Relaxed crystal structures

RuTaO5 (P4/nmm), relaxed in r2SCAN+rVV10:
{"group": "P4/nmm", "origin": 2, "cell": {"a": 3.71, "c": 14.627}, "sites": [["Ru", "2c", 0.25, 0.25, 0.1097], ["Ta", "2c", 0.25, 0.25, 0.3648], ["O", "2c", 0.25, 0.25, 0.2389], ["O", "4f", 0.75, 0.25, 0.0985], ["O", "4f", 0.75, 0.25, 0.3979]]}

RuTaO5 (Cc), relaxed in r2SCAN+rVV10:
{"group": "Cc", "cell": {"a": 12.645, "b": 4.749, "c": 5.372, "beta": 103.19}, "sites": [["Ru", "4a", 0.143, 0.254, 0.28], ["Ta", "4a", 0.864, 0.2431, 0.2224], ["O", "4a", 0.0028, 0.0926, 0.238], ["O", "4a", 0.1072, 0.4443, 0.974], ["O", "4a", 0.8943, 0.4314, 0.5336], ["O", "4a", 0.2945, 0.4208, 0.3626], ["O", "4a", 0.7023, 0.4288, 0.1238]]}

RuTaO5 (P-1), relaxed in r2SCAN+rVV10:
{"group": "P-1", "cell": {"a": 6.783, "b": 4.787, "c": 5.392, "alpha": 90.45, "beta": 102.31, "gamma": 68.35}, "sites": [["Ru", "2i", 0.2944, 0.1082, 0.2827], ["Ta", "2i", 0.73, 0.3759, 0.2235], ["O", "2i", 0.0158, 0.0937, 0.2508], ["O", "2i", 0.2142, 0.3318, 0.9794], ["O", "2i", 0.7855, 0.5462, 0.5306], ["O", "2i", 0.5935, 0.1247, 0.3667], ["O", "2i", 0.4114, 0.7232, 0.1274]]}

TaSbO5 (Cc), no spin, relaxed in r2SCAN+rVV10:
{"group": "Cc", "cell": {"a": 12.876, "b": 4.788, "c": 5.435, "beta": 103.95}, "sites": [["Sb", "4a", 0.143, 0.2566, 0.28], ["Ta", "4a", 0.866, 0.2449, 0.2345], ["O", "4a", -0.0003, 0.0953, 0.2444], ["O", "4a", 0.0997, 0.4232, 0.9515], ["O", "4a", 0.8885, 0.4322, 0.5403], ["O", "4a", 0.2943, 0.4224, 0.3738], ["O", "4a", 0.7014, 0.4237, 0.1231]]}

TaSbO5 (P-1), no spin, relaxed in r2SCAN+rVV10:
{"group": "P-1", "cell": {"a": 6.862, "b": 4.801, "c": 5.46, "alpha": 90.31, "beta": 103.24, "gamma": 69.24}, "sites": [["Sb", "2i", 0.2919, 0.1017, 0.2781], ["Ta", "2i", 0.7374, 0.3895, 0.2235], ["O", "2i", 0.0082, 0.0894, 0.2529], ["O", "2i", 0.2084, 0.3257, 0.9579], ["O", "2i", 0.7825, 0.5409, 0.5369], ["O", "2i", 0.5932, 0.1259, 0.3747], ["O", "2i", 0.4077, 0.7229, 0.1214]]}

RuTaO5 (P2/c), relaxed in r2SCAN+rVV10:
{"group": "P2/c", "cell": {"a": 12.561, "b": 4.765, "c": 5.363, "beta": 103.69}, "sites": [["Ru", "4g", 0.1364, 0.2552, 0.2915], ["Ta", "4g", 0.6419, 0.7455, 0.2596], ["O", "2e", 0, 0.0833, 0.25], ["O", "2f", 0.5, 0.596, 0.25], ["O", "4g", 0.1002, 0.4404, 0.9775], ["O", "4g", 0.61, 0.9285, 0.9479], ["O", "4g", 0.291, 0.4214, 0.377], ["O", "4g", 0.8023, 0.9247, 0.3638]]}

RuTaO5 (P2/m), relaxed in r2SCAN+rVV10:
{"group": "P2/m", "cell": {"a": 12.572, "b": 3.856, "c": 3.798, "beta": 90.21}, "sites": [["Ru", "2m", 0.1447, 0, 0.0135], ["Ta", "2n", 0.3484, 0.5, 0.9955], ["O", "1a", 0, 0, 0], ["O", "1e", 0.5, 0.5, 0], ["O", "2m", 0.1483, 0, 0.4988], ["O", "2n", 0.3461, 0.5, 0.4978], ["O", "2m", 0.309, 0, 1.0018], ["O", "2n", 0.1777, 0.5, -0.006]]}

RuTaO5 (C2), relaxed in r2SCAN+rVV10:
{"group": "C2", "cell": {"a": 14.448, "b": 4.771, "c": 22.599, "beta": 89.85}, "sites": [["Ru", "4c", 0.8892, 0.2559, 0.7584], ["Ru", "4c", 0.9886, 0.745, 0.8563], ["Ru", "4c", 0.0903, 0.2546, 0.9522], ["Ru", "4c", 0.1912, 0.7416, 0.0474], ["Ru", "4c", 0.2914, 0.25, 0.1413], ["Ta", "4c", 0.3872, 0.7524, 0.24], ["Ta", "4c", 0.4884, 0.2482, 0.3413], ["Ta", "4c", 0.5864, 0.7552, 0.4452], ["Ta", "4c", 0.6851, 0.2462, 0.5494], ["Ta", "4c", 0.7863, 0.7544, 0.6538], ["O", "2a", 0, 0.0871, 0], ["O", "2b", 0, 0.4119, 0.5], ["O", "4c", 0.1016, 0.9103, 0.0958], ["O", "4c", 0.2026, 0.1018, 0.1929], ["O", "4c", 0.3024, 0.916, 0.2938], ["O", "4c", 0.4019, 0.0911, 0.3962], ["O", "4c", 0.8087, 0.4384, 0.7082], ["O", "4c", 0.9037, 0.5651, 0.8088], ["O", "4c", 0.0037, 0.4335, 0.9058], ["O", "4c", 0.1035, 0.5669, 0.0013], ["O", "4c", 0.204, 0.4284, 0.0963], ["O", "4c", 0.3048, 0.5671, 0.192], ["O", "4c", 0.4067, 0.4355, 0.2927], ["O", "4c", 0.5072, 0.5639, 0.3956], ["O", "4c", 0.6063, 0.4408, 0.5001], ["O", "4c", 0.707, 0.5582, 0.6044], ["O", "4c", -0.0009, 0.4243, 0.7143], ["O", "4c", 0.101, 0.5854, 0.8131], ["O", "4c", 0.2027, 0.413, 0.9085], ["O", "4c", 0.3033, 0.5812, 0.0031], ["O", "4c", 0.4031, 0.4162, 0.0989], ["O", "4c", 0.5044, 0.5778, 0.1963], ["O", "4c", 0.6028, 0.4316, 0.2981], ["O", "4c", 0.7013, 0.5712, 0.4033], ["O", "4c", 0.8009, 0.4286, 0.5074], ["O", "4c", 0.9007, 0.5753, 0.6111]]}

RuTaO5 (P21/c), relaxed in r2SCAN+rVV10:
{"group": "P2_1/c", "cell": {"a": 25.093, "b": 4.763, "c": 5.368, "beta": 103.65}, "sites": [["Ru", "4e", 0.0525, 0.5088, 0.7218], ["Ru", "4e", 0.1894, 0.5053, 0.8002], ["Ta", "4e", 0.3003, 0.9954, 0.7485], ["Ta", "4e", 0.4425, 0.9914, 0.7692], ["O", "4e", 0.1211, 0.336, 0.7593], ["O", "4e", 0.3713, 0.844, 0.7582], ["O", "4e", 0.0715, 0.6879, 0.0353], ["O", "4e", 0.1713, 0.69, 0.4861], ["O", "4e", 0.3164, 0.1792, 0.0595], ["O", "4e", 0.4271, 0.1822, 0.4614], ["O", "4e", 0.0241, 0.1728, 0.8719], ["O", "4e", 0.22, 0.1746, 0.6447], ["O", "4e", 0.2668, 0.6714, 0.8853], ["O", "4e", 0.4774, 0.6715, 0.6334]]}

RuTaO5 (P-1), relaxed in r2SCAN+rVV10:
{"group": "P-1", "cell": {"a": 6.688, "b": 19.042, "c": 5.387, "alpha": 90.04, "beta": 102.97, "gamma": 69.3}, "sites": [["Ru", "2i", 0.2823, 0.028, 0.2823], ["Ru", "2i", 0.7262, 0.0944, 0.2194], ["Ru", "2i", 0.7211, 0.2139, 0.7221], ["Ru", "2i", 0.2845, 0.1454, 0.7813], ["Ta", "2i", 0.28, 0.2708, 0.2649], ["Ta", "2i", 0.7258, 0.342, 0.2374], ["Ta", "2i", 0.7237, 0.4734, 0.7382], ["Ta", "2i", 0.2871, 0.3981, 0.7638], ["O", "2i", 0.0057, 0.0199, 0.2511], ["O", "2i", 0.0029, 0.2199, 0.7524], ["O", "2i", 0.2079, 0.0804, 0.9666], ["O", "2i", 0.7993, 0.1296, 0.5341], ["O", "2i", 0.8008, 0.1612, 0.037], ["O", "2i", 0.2065, 0.1131, 0.4653], ["O", "2i", 0.5972, 0.0294, 0.3707], ["O", "2i", 0.4146, 0.1724, 0.1294], ["O", "2i", 0.4126, 0.2111, 0.6348], ["O", "2i", 0.5984, 0.0676, 0.8717], ["O", "2i", 0.0024, 0.2649, 0.2551], ["O", "2i", 0.0073, 0.4748, 0.7516], ["O", "2i", 0.2159, 0.3268, 0.9598], ["O", "2i", 0.787, 0.3844, 0.5383], ["O", "2i", 0.7884, 0.4148, 0.0387], ["O", "2i", 0.2156, 0.3601, 0.4561], ["O", "2i", 0.5971, 0.2742, 0.3741], ["O", "2i", 0.4106, 0.4267, 0.1308], ["O", "2i", 0.4099, 0.4668, 0.6296], ["O", "2i", 0.5994, 0.313, 0.8697]]}

RuTaO5 (P21/c), relaxed in r2SCAN+rVV10:
{"group": "P2_1/c", "cell": {"a": 12.789, "b": 4.805, "c": 5.344, "beta": 102.63}, "sites": [["Ru", "2a", 0, 0, 0], ["Ru", "2d", 0.5, 0, 0.5], ["Ta", "4e", 0.2817, -0.0061, 0.0713], ["O", "4e", 0.1477, 0.8577, 0.0564], ["O", "4e", 0.0342, 0.2104, 0.2998], ["O", "4e", 0.26, 0.1765, 0.7544], ["O", "4e", 0.4483, 0.1781, 0.1683], ["O", "4e", 0.3561, 0.8244, 0.4243]]}

Ta2O5 (C2/c), no spin, relaxed in r2SCAN+rVV10:
{"group": "C2/c", "cell": {"a": 12.787, "b": 4.844, "c": 5.511, "beta": 104.32}, "sites": [["Ta", "8f", 0.1397, 0.2458, 0.2631], ["O", "4e", 0, 0.0978, 0.25], ["O", "8f", 0.1089, 0.4426, 0.9689], ["O", "8f", 0.2052, 0.0724, 0.6278]]}
